Relaxed structures from a DFT study of the gas-phase reaction Hf(N(CH3)2)3Cp + Si(OH)(NH2)3 → Hf(OSi(NH2)3)(N(CH3)2)3 + CpH; second reactant: a molecular model of a silanol on nitride, surface modeled: silicon nitride

They can include metastable forms and fragments. Learned potentials proposed many of the starting structures.

A free molecule (6 C, 24 H, 1 Hf, 6 N, 1 O and 1 Si atoms, singlet), relaxed in ωB97X-D3(BJ):
39
pbc="F F F"
Hf 0.253 0.108 0.019
C 1.324 2.496 1.681
H 1.171 3.566 1.435
H 1.57 2.442 2.761
H 2.205 2.147 1.12
N 0.159 1.694 1.351
C -1.007 2.128 2.088
H -0.842 2.088 3.184
H -1.876 1.486 1.872
H -1.295 3.173 1.846
C -2.033 -1.696 1.218
H -2.787 -2.224 0.595
H -2.429 -0.691 1.436
H -1.981 -2.238 2.184
N -0.742 -1.618 0.573
C -0.165 -2.933 0.363
H -0.033 -3.484 1.317
H 0.823 -2.849 -0.115
H -0.803 -3.565 -0.289
C 2.682 -0.826 1.444
H 1.871 -0.712 2.188
H 3.015 -1.883 1.485
H 3.527 -0.197 1.787
N 2.219 -0.45 0.123
C 3.235 -0.582 -0.895
H 4.117 0.057 -0.684
H 3.604 -1.625 -0.976
H 2.827 -0.288 -1.874
N -2.125 -0.87 -2.909
H -1.994 -1.218 -3.847
H -2.172 -1.635 -2.25
Si -1.271 0.541 -2.442
N -1.459 1.708 -3.661
H -2.317 1.877 -4.157
H -0.721 2.351 -3.892
N -1.96 0.908 -0.839
H -2.009 1.895 -0.613
H -2.856 0.486 -0.629
O 0.277 0.437 -1.997

The products' complex (11 C, 30 H, 1 Hf, 6 N, 1 O and 1 Si atoms, singlet), relaxed in ωB97X-D3(BJ):
50
pbc="F F F"
Hf 0.455 -0.292 0.557
C -0.147 -3.132 -0.747
H -1.152 -3.604 -0.792
H -0.006 -2.534 -1.66
H 0.595 -3.956 -0.773
N 0.016 -2.302 0.423
C -0.032 -3.06 1.657
H 0.113 -2.397 2.527
H -1.005 -3.575 1.797
H 0.759 -3.836 1.697
C -2.294 -0.43 2.103
H -3.22 0.055 1.726
H -2.238 -1.43 1.649
H -2.428 -0.562 3.196
N -1.107 0.343 1.795
C -1.188 1.658 2.39
H -0.255 2.224 2.243
H -1.361 1.603 3.484
H -2.017 2.27 1.971
C 3.352 -0.801 1.212
H 3.681 -1.652 1.841
H 4.193 -0.076 1.178
H 3.198 -1.188 0.191
N 2.136 -0.194 1.715
C 2.272 0.294 3.069
H 1.321 0.719 3.424
H 3.049 1.082 3.15
H 2.556 -0.515 3.772
C -2.725 1.75 -2.474
H -3.077 2.781 -2.559
C -2.369 0.941 -3.496
H -2.381 1.193 -4.559
C -1.947 -0.395 -2.95
H -2.55 -1.225 -3.36
C -2.135 -0.236 -1.468
H -1.963 -1.034 -0.743
C -2.575 1.015 -1.204
H -2.798 1.415 -0.213
N 0.591 2.015 -0.26
H 1.124 2.694 0.268
H -0.339 2.387 -0.416
Si 1.429 1.348 -1.695
N 0.804 2.121 -3.084
H 1.262 1.95 -3.968
H -0.198 2.18 -3.206
N 3.1 1.661 -1.655
H 3.519 2.52 -1.967
H 3.744 1.037 -1.199
O 1.127 -0.205 -1.402
H -0.891 -0.622 -3.186

The reactants' complex (11 C, 30 H, 1 Hf, 6 N, 1 O and 1 Si atoms, singlet), relaxed in ωB97X-D3(BJ):
50
pbc="F F F"
Hf -0.12 0.849 -0.629
C 2.564 1.306 1.162
H 3.443 1.639 0.574
H 2.055 2.204 1.538
H 2.953 0.75 2.038
N 1.669 0.492 0.363
C 2.357 -0.693 -0.141
H 1.693 -1.293 -0.782
H 2.688 -1.359 0.677
H 3.243 -0.419 -0.746
C 1.927 1.639 -2.872
H 2.598 1.614 -2.001
H 2.393 1.033 -3.675
H 1.886 2.686 -3.238
N 0.619 1.137 -2.515
C -0.313 1.173 -3.624
H 0.016 0.525 -4.46
H -1.308 0.813 -3.308
H -0.443 2.197 -4.031
C -2.434 -1.344 -0.323
H -2.383 -2.392 0.031
H -3.273 -1.285 -1.046
H -2.69 -0.727 0.547
N -1.18 -0.918 -0.918
C -0.812 -1.813 -2.006
H -1.603 -1.862 -2.781
H -0.648 -2.852 -1.65
H 0.113 -1.476 -2.498
C -1.29 3.044 -0.876
H -1.295 3.489 -1.871
C -0.3 3.244 0.12
H 0.589 3.868 0.018
C -0.66 2.475 1.256
H -0.108 2.387 2.191
C -1.864 1.796 0.962
H -2.376 1.116 1.64
C -2.256 2.142 -0.358
H -3.138 1.774 -0.883
N -1.75 -2.145 3.574
H -2.11 -3.015 3.931
H -2.484 -1.528 3.267
Si -0.19 -2.058 2.868
N 0.204 -2.85 1.395
H -0.114 -2.419 0.537
H 0.201 -3.856 1.34
N 0.837 -2.803 4.019
H 0.731 -2.597 4.999
H 1.788 -3.031 3.778
O -0.045 -0.45 2.54
H 0.62 -0.207 1.865
